Relaxed structures: R-3m AgScO2(01-12) on Fm-3m SnTe(100)

2 cells of AgScO2(01-12) on 2 of SnTe(100), with [01-1-1] along [001]; the film is strained by −1.0% and −1.9% in the plane and +1.5% along its normal. The learned potential PET-MAD placed the film on the substrate, for up to three pairs of terminations. DFT then relaxed up to 6 Å on each side of the interface, with the rest of the substrate held and the rest of the film rigid, and the same atoms of each slab alone.

The interface (14 Ag, 28 O, 14 Sc, 14 Sn and 14 Te atoms), relaxed in r2SCAN+rVV10:
84
Lattice="4.4811 4.4811 0 -4.4811 4.4811 0 0 0 51.84" pbc="T T F"
Te 2.231 2.232 6.559
Te 2.231 6.713 6.559
Sn 0 0.02 6.663
Sn 0 4.501 6.663
Sn 2.232 2.244 9.581
Te -0.016 4.472 9.647
Te 4.465 4.472 9.647
Sn 2.232 6.725 9.581
Sn 0 0 12.881
Te -2.241 2.241 12.881
Te 2.24 2.24 12.881
Sn 0 4.481 12.881
Te 0 0 16.049
Sn -2.24 2.24 16.049
Sn 2.24 2.24 16.049
Te 0 4.481 16.049
Sn 0 0 19.218
Te -2.241 2.241 19.218
Te 2.24 2.24 19.218
Sn 0 4.481 19.218
Te -0.003 4.492 22.393
Sn -2.245 6.711 22.407
Sn 2.192 6.653 22.39
Te 0.013 0.037 22.494
Te -2.161 6.675 25.35
Sn -0.07 8.685 25.456
Te 2.099 6.634 25.617
Sn 0.024 3.987 25.825
O 0.114 2.929 27.922
O -2.074 5.07 28.101
Sc 0.535 1.018 28.642
Sc -1.844 3.159 28.61
Ag -0.723 6.503 28.646
Ag 1.54 4.244 28.698
O 2.966 5.637 29.227
O 0.646 7.925 29.213
O 0.787 1.286 30.648
O -1.477 3.495 30.628
Sc -1.217 1.522 31.267
Ag 2.167 2.657 31.301
Sc -3.455 3.762 31.267
Ag -0.096 4.886 31.277
O 3.547 4.039 31.923
O 1.292 6.273 31.914
O -0.832 1.915 33.327
O -3.072 4.156 33.327
Ag 0.549 3.281 33.952
Sc 3.912 4.4 33.952
Ag -1.692 5.522 33.952
Sc 1.672 6.641 33.952
O 1.933 4.644 34.576
O -0.307 6.884 34.576
O 4.22 4.727 36.021
O 1.98 6.967 36.021
Ag 1.12 1.612 36.646
Ag -1.121 3.852 36.646
Sc 2.243 4.971 36.646
Sc 0.002 7.211 36.646
O 2.504 2.974 37.27
O 0.264 5.215 37.27
O 2.551 5.297 38.714
O 0.31 7.538 38.714
Ag -0.55 2.182 39.34
Sc 2.813 3.301 39.34
Ag -2.791 4.423 39.34
Sc 0.573 5.542 39.34
O 0.834 3.545 39.964
O -1.406 5.785 39.964
O 3.176 3.654 41.367
O 0.935 5.894 41.367
Ag 0.077 0.555 41.966
Ag -2.164 2.796 41.966
Sc 1.225 3.944 42.034
Sc -1.016 6.184 42.034
O 1.455 1.933 42.604
O -0.785 4.173 42.604
O 1.515 4.233 44.099
O -0.726 6.473 44.099
Sc 1.666 2.142 44.61
Sc -0.575 4.383 44.61
Ag 2.924 5.649 44.622
Ag 0.683 7.889 44.622
O -0.179 2.54 45.275
O -2.419 4.78 45.275

The strained slab of R-3m AgScO2(01-12) alone (14 Ag, 28 O and 14 Sc atoms), relaxed in r2SCAN+rVV10:
56
Lattice="4.4811 4.4811 0 -4.4811 4.4811 0 0 0 30.72" pbc="T T F"
O 0.159 2.913 6.737
O -2.082 5.154 6.737
Sc 0.552 1.066 7.388
Sc -1.689 3.306 7.388
Ag 1.527 4.283 7.408
Ag -0.713 6.523 7.408
O 2.94 5.695 7.902
O 0.7 7.935 7.902
O 0.767 1.28 9.394
O -1.474 3.521 9.394
Sc -1.244 1.509 9.969
Ag 2.143 2.655 10.035
Sc -3.485 3.75 9.969
Ag -0.097 4.896 10.034
O 3.527 4.04 10.633
O 1.286 6.28 10.633
O -0.85 1.912 12.042
O -3.09 4.153 12.042
Ag 0.531 3.279 12.667
Sc 3.895 4.397 12.667
Ag -1.71 5.519 12.667
Sc 1.654 6.638 12.667
O 1.915 4.641 13.291
O -0.325 6.881 13.291
O 4.202 4.724 14.736
O 1.962 6.964 14.736
Ag 1.102 1.609 15.361
Ag -1.139 3.849 15.361
Sc 2.225 4.968 15.361
Sc -0.016 7.208 15.361
O 2.486 2.971 15.985
O 0.246 5.212 15.985
O 2.533 5.295 17.429
O 0.292 7.535 17.429
Ag -0.568 2.179 18.055
Sc 2.795 3.298 18.055
Ag -2.809 4.42 18.055
Sc 0.555 5.539 18.055
O 0.817 3.542 18.679
O -1.424 5.782 18.679
O 3.158 3.651 20.083
O 0.917 5.892 20.083
Ag 0.059 0.553 20.681
Ag -2.182 2.793 20.681
Sc 1.207 3.941 20.749
Sc -1.034 6.182 20.749
O 1.437 1.93 21.319
O -0.803 4.17 21.319
O 1.497 4.23 22.814
O -0.744 6.47 22.814
Sc 1.648 2.139 23.325
Sc -0.593 4.38 23.325
Ag 2.906 5.646 23.337
Ag 0.665 7.886 23.337
O -0.197 2.537 23.99
O -2.437 4.777 23.99
